Relaxed structures: Ta3Cr8Ga

In Ta3Cr8Ga, one Cr atom in 24 (site 2 of 4) was replaced by Fe or Mo. All runs used one cell of 36 atoms, in which the atoms and the lattice relaxed.

Fe substituting for Cr (site 2 of 4) in Ta3Cr8Ga (P3m1), 1 in 24, relaxed in r2SCAN:
{"group": "P31m", "cell": {"a": 8.345, "c": 7.948}, "sites": [["Cr", "1a", 0, 0, 0.4418], ["Cr", "2b", "1/3", "2/3", 0.4424], ["Cr", "2b", "1/3", "2/3", 0.9434], ["Cr", "3c", 0, 0.1706, 0.1906], ["Cr", "3c", 0, 0.8323, 0.6952], ["Cr", "6d", 0.1615, 0.4959, 0.1907], ["Cr", "6d", 0.1642, 0.6685, 0.6932], ["Fe", "1a", 0, 0, 0.9424], ["Ga", "3c", 0, 0.3374, 0.8775], ["Ta", "3c", 0, 0.3337, 0.5067], ["Ta", "3c", 0, 0.6674, 0.3809], ["Ta", "3c", 0, 0.6713, 0.0002]]}

Fe substituting for Cr (site 2 of 4) in Ta3Cr8Ga (P3m1), 1 in 24, relaxed in PBEsol:
{"group": "P31m", "cell": {"a": 8.299, "c": 7.915}, "sites": [["Cr", "1a", 0, 0, 0.4418], ["Cr", "2b", "1/3", "2/3", 0.4425], ["Cr", "2b", "1/3", "2/3", 0.9433], ["Cr", "3c", 0, 0.1705, 0.1907], ["Cr", "3c", 0, 0.832, 0.6951], ["Cr", "6d", 0.1615, 0.496, 0.1906], ["Cr", "6d", 0.1642, 0.6685, 0.6932], ["Fe", "1a", 0, 0, 0.9421], ["Ga", "3c", 0, 0.3372, 0.8775], ["Ta", "3c", 0, 0.3337, 0.5072], ["Ta", "3c", 0, 0.6674, 0.3806], ["Ta", "3c", 0, 0.6711, 0.0002]]}

Mo substituting for Cr (site 2 of 4) in Ta3Cr8Ga (P3m1), 1 in 24, relaxed in r2SCAN:
{"group": "P31m", "cell": {"a": 8.388, "c": 7.986}, "sites": [["Cr", "1a", 0, 0, 0.442], ["Cr", "2b", "1/3", "2/3", 0.4434], ["Cr", "2b", "1/3", "2/3", 0.9425], ["Cr", "3c", 0, 0.1743, 0.1958], ["Cr", "3c", 0, 0.8276, 0.6874], ["Cr", "6d", 0.164, 0.4965, 0.1916], ["Cr", "6d", 0.1642, 0.6655, 0.6934], ["Ga", "3c", 0, 0.3362, 0.8767], ["Mo", "1a", 0, 0, 0.9426], ["Ta", "3c", 0, 0.3336, 0.5054], ["Ta", "3c", 0, 0.6623, 0.0018], ["Ta", "3c", 0, 0.6654, 0.3813]]}

Mo substituting for Cr (site 2 of 4) in Ta3Cr8Ga (P3m1), 1 in 24, relaxed in PBEsol:
{"group": "P31m", "cell": {"a": 8.343, "c": 7.946}, "sites": [["Cr", "1a", 0, 0, 0.4422], ["Cr", "2b", "1/3", "2/3", 0.4431], ["Cr", "2b", "1/3", "2/3", 0.9427], ["Cr", "3c", 0, 0.1739, 0.1956], ["Cr", "3c", 0, 0.8276, 0.6877], ["Cr", "6d", 0.164, 0.4965, 0.1917], ["Cr", "6d", 0.1641, 0.6654, 0.6934], ["Ga", "3c", 0, 0.3362, 0.8765], ["Mo", "1a", 0, 0, 0.9429], ["Ta", "3c", 0, 0.3336, 0.5058], ["Ta", "3c", 0, 0.6621, 0.0018], ["Ta", "3c", 0, 0.6654, 0.381]]}
